Relaxed surfaces of NbCuNi2 (I4/mmm)

Miller indices refer to the conventional cell with roughly a = 3.7 Å, c = 7.5 Å. A slab's termination, or an adsorbate's site, needn't be the most stable one. Unless it was free, the lattice is the bulk crystal's, which may come from another functional.

A (112) slab (5 Cu, 5 Nb and 10 Ni atoms), relaxed in r2SCAN:
20
Lattice="4.4404 0 0 0 5.2718 0 0 0 23.265" pbc="T T F"
Nb 0.007 0 7.437
Cu 0.063 2.636 7.35
Ni 2.249 1.349 7.454
Ni 2.249 3.923 7.454
Cu 2.883 0 9.525
Ni 0.651 1.306 9.521
Nb 2.912 2.636 9.462
Ni 0.651 3.966 9.521
Nb 1.311 0 11.632
Ni 3.531 1.328 11.632
Cu 1.311 2.636 11.632
Ni 3.531 3.944 11.632
Cu 4.179 0 13.74
Ni 1.97 1.306 13.744
Ni 1.97 3.966 13.744
Nb 4.15 2.636 13.803
Nb 2.615 0 15.828
Ni 0.373 1.349 15.811
Ni 0.373 3.923 15.811
Cu 2.559 2.636 15.915
